Relaxed structures: P63/mmc MoSe2(0001) on Fm-3m Na2O(111)

4 cells of MoSe2(0001) on 3 of Na2O(111), with [2-1-10] along [1-21]; the film is strained by +1.0% and +1.0% in the plane and −0.3% along its normal. The learned potential PET-MAD placed the film on the substrate, for up to three pairs of terminations. DFT then relaxed up to 6 Å on each side of the interface, with the rest of the substrate held and the rest of the film rigid, and the same atoms of each slab alone.

The interface (16 Mo, 36 Na, 18 O and 32 Se atoms), relaxed in r2SCAN+rVV10:
102
Lattice="0 6.6883 0 -5.7923 -3.3442 0 0 0 57.6" pbc="T T F"
Na -3.856 -0.005 7.197
Na -5.787 3.339 7.197
Na -1.925 3.339 7.197
O -5.787 1.113 8.019
O -1.926 1.113 8.019
O -3.856 4.458 8.019
Na -5.786 -1.116 8.825
Na -3.855 2.228 8.825
Na -1.925 5.572 8.825
Na -1.931 1.112 10.402
Na -3.862 4.456 10.402
Na 0 4.456 10.402
O -5.789 -1.116 11.182
O -3.859 2.228 11.182
O -1.928 5.572 11.182
Na -3.861 0 11.97
Na 0 0 11.97
Na -1.931 3.344 11.97
Na -1.931 -1.115 13.546
Na -3.861 2.229 13.546
Na 0 2.229 13.546
O -3.861 0 14.334
O 0 0 14.334
O -1.931 3.344 14.334
Na -3.861 -2.229 15.122
Na -1.931 1.115 15.122
Na 0 4.459 15.122
Na -3.861 0 16.699
Na 0 0 16.699
Na -1.931 3.344 16.699
O -3.861 -2.229 17.487
O -1.931 1.115 17.487
O 0 4.459 17.487
Na -1.931 -1.115 18.275
Na -3.861 2.229 18.275
Na 0 2.229 18.275
Na -3.864 -2.226 19.862
Na -1.933 1.119 19.861
Na -0.002 4.463 19.863
O -1.933 -1.11 20.648
O -3.864 2.234 20.648
O -0.002 2.234 20.648
Na -3.862 0.004 21.443
Na -0.002 0.006 21.444
Na -1.934 3.35 21.442
Na -1.934 -1.104 23.039
Na -3.872 2.233 23.038
Na -0.003 2.239 23.038
O -3.867 0.008 23.803
O -0.005 0.008 23.805
O -1.937 3.352 23.8
Na -3.862 -2.227 24.66
Na -1.936 1.131 24.663
Na -0.011 4.466 24.677
Se -4.72 -1.607 27.506
Se -1.823 0.049 27.506
Se -4.706 1.728 27.502
Se -1.819 3.4 27.491
Mo -0.858 1.73 29.147
Mo -3.746 3.404 29.146
Mo -0.852 5.068 29.146
Mo -3.75 0.057 29.154
Se -4.718 -1.617 30.793
Se -1.816 0.054 30.792
Se -4.715 1.732 30.792
Se -1.819 3.401 30.793
Se -3.75 0.056 34.016
Se -0.854 1.728 34.016
Se -3.75 3.4 34.016
Se -0.854 5.072 34.016
Mo -4.714 -1.617 35.665
Mo -1.818 0.055 35.665
Mo -4.714 1.727 35.665
Mo -1.818 3.399 35.665
Se -3.75 0.055 37.314
Se -0.854 1.727 37.314
Se -3.75 3.399 37.314
Se -0.854 5.071 37.314
Se -4.716 -1.619 40.562
Se -1.82 0.053 40.562
Se -4.716 1.725 40.562
Se -1.82 3.397 40.562
Mo -3.752 0.053 42.21
Mo -0.856 1.725 42.21
Mo -3.752 3.397 42.21
Mo -0.856 5.069 42.21
Se -4.716 -1.619 43.858
Se -1.82 0.053 43.858
Se -4.716 1.725 43.858
Se -1.82 3.397 43.858
Se -3.753 0.057 47.124
Se -0.857 1.729 47.124
Se -3.753 3.401 47.124
Se -0.857 5.074 47.124
Mo -4.716 -1.615 48.762
Mo -1.82 0.057 48.762
Mo -4.716 1.729 48.762
Mo -1.82 3.401 48.762
Se -3.75 0.057 50.406
Se -0.854 1.729 50.406
Se -3.75 3.401 50.406
Se -0.854 5.073 50.406

The strained slab of P63/mmc MoSe2(0001) alone (16 Mo and 32 Se atoms), relaxed in r2SCAN+rVV10:
48
Lattice="0 6.6883 0 -5.7923 -3.3442 0 0 0 36" pbc="T T F"
Se -4.702 -1.607 6.54
Se -1.806 0.065 6.54
Se -4.702 1.737 6.54
Se -1.806 3.409 6.54
Mo -3.737 0.065 8.184
Mo -0.841 1.737 8.184
Mo -3.737 3.409 8.184
Mo -0.841 5.081 8.184
Se -4.702 -1.607 9.83
Se -1.806 0.065 9.83
Se -4.702 1.737 9.83
Se -1.806 3.409 9.83
Se -3.745 0.061 13.094
Se -0.849 1.733 13.094
Se -3.745 3.405 13.094
Se -0.849 5.077 13.094
Mo -4.709 -1.612 14.743
Mo -1.813 0.06 14.743
Mo -4.709 1.732 14.743
Mo -1.813 3.404 14.743
Se -3.745 0.06 16.392
Se -0.849 1.732 16.392
Se -3.745 3.404 16.392
Se -0.849 5.076 16.392
Se -4.711 -1.614 19.64
Se -1.815 0.058 19.64
Se -4.711 1.73 19.64
Se -1.815 3.402 19.64
Mo -3.747 0.058 21.288
Mo -0.851 1.73 21.288
Mo -3.747 3.402 21.288
Mo -0.851 5.074 21.288
Se -4.711 -1.614 22.936
Se -1.815 0.058 22.936
Se -4.711 1.73 22.936
Se -1.815 3.402 22.936
Se -3.748 0.062 26.202
Se -0.852 1.734 26.202
Se -3.748 3.406 26.202
Se -0.852 5.078 26.202
Mo -4.712 -1.61 27.84
Mo -1.815 0.062 27.84
Mo -4.712 1.734 27.84
Mo -1.815 3.406 27.84
Se -3.745 0.062 29.484
Se -0.849 1.734 29.484
Se -3.745 3.406 29.484
Se -0.849 5.078 29.484
